Relaxed crystal structures

TbZr2Co9 (R-3m), relaxed in r2SCAN:
{"group": "R-3m", "cell": {"a": 4.901, "c": 23.784}, "sites": [["Tb", "3a", 0, 0, 0], ["Zr", "6c", 0, 0, 0.1411], ["Co", "3b", 0, 0, 0.5], ["Co", "6c", 0, 0, 0.3303], ["Co", "18h", 0.1682, 0.8318, 0.2494]]}

Fe2Co3Al (P-3m1), relaxed in r2SCAN:
{"group": "P-3m1", "cell": {"a": 4.007, "c": 9.829}, "sites": [["Fe", "1a", 0, 0, 0], ["Fe", "1b", 0, 0, 0.5], ["Fe", "2d", "1/3", "2/3", 0.1696], ["Co", "2c", 0, 0, 0.2462], ["Co", "2d", "1/3", "2/3", 0.4169], ["Co", "2d", "1/3", "2/3", 0.9206], ["Al", "2d", "1/3", "2/3", 0.6662]]}

Ti2Co9Al (P4/mmm), relaxed in r2SCAN:
{"group": "P4/mmm", "cell": {"a": 3.592, "c": 10.725}, "sites": [["Al", "1a", 0, 0, 0], ["Ti", "2g", 0, 0, 0.3387], ["Co", "1c", 0.5, 0.5, 0], ["Co", "2h", 0.5, 0.5, 0.3309], ["Co", "4i", 0, 0.5, 0.1644], ["Co", "2e", 0, 0.5, 0.5]]}

Fe2Co3Al (P-3m1), relaxed in r2SCAN:
{"group": "P-3m1", "cell": {"a": 4.009, "c": 19.639}, "sites": [["Fe", "1a", 0, 0, 0], ["Fe", "1b", 0, 0, 0.5], ["Fe", "2d", "1/3", "2/3", 0.0835], ["Fe", "2d", "1/3", "2/3", 0.3339], ["Fe", "2d", "1/3", "2/3", 0.8314], ["Co", "2c", 0, 0, 0.123], ["Co", "2c", 0, 0, 0.3751], ["Co", "2d", "1/3", "2/3", 0.2062], ["Co", "2d", "1/3", "2/3", 0.4581], ["Co", "2d", "1/3", "2/3", 0.7083], ["Co", "2d", "1/3", "2/3", 0.9583], ["Al", "2c", 0, 0, 0.2509], ["Al", "2d", "1/3", "2/3", 0.5829]]}

Fe2Co3Al (P4/nmm), relaxed in r2SCAN:
{"group": "P4/nmm", "origin": 1, "cell": {"a": 4.011, "c": 8.498}, "sites": [["Co", "2a", 0, 0, 0], ["Co", "4f", 0, 0, 0.3375], ["Al", "2c", 0, 0.5, 0.1658], ["Fe", "2c", 0, 0.5, 0.8347], ["Fe", "2c", 0, 0.5, 0.4981]]}
